Relaxed point defects in PrGa2Al2 (I4/mmm)

Each is one defect in a periodic cell, named by the atoms that it adds and removes. Nearby atoms may have rearranged, and its site needn't be the most stable one. Unless it was free, the lattice is the bulk crystal's, which may come from another functional.

One interstitial H atom (Al4Ga4HPr2), relaxed in r2SCAN with the lattice free:
11
Lattice="4.2616 4.2616 0.0217 4.2604 -4.2604 0.0001 -6.4093 6.3718 -5.5352" pbc="T T T"
Ga -0.044 4.122 -4.374
Ga -0.019 8.407 -4.237
H 2.004 6.17 -3.47
Al -0.022 2.048 -2.823
Al -2.118 4.144 -2.823
Al 2.069 4.216 -2.833
Al 0.05 6.235 -2.833
Ga 2.134 2.039 -1.364
Ga 6.398 2.044 -1.174
Pr 4.264 -0.091 -0.098
Pr 4.245 4.15 -0.115
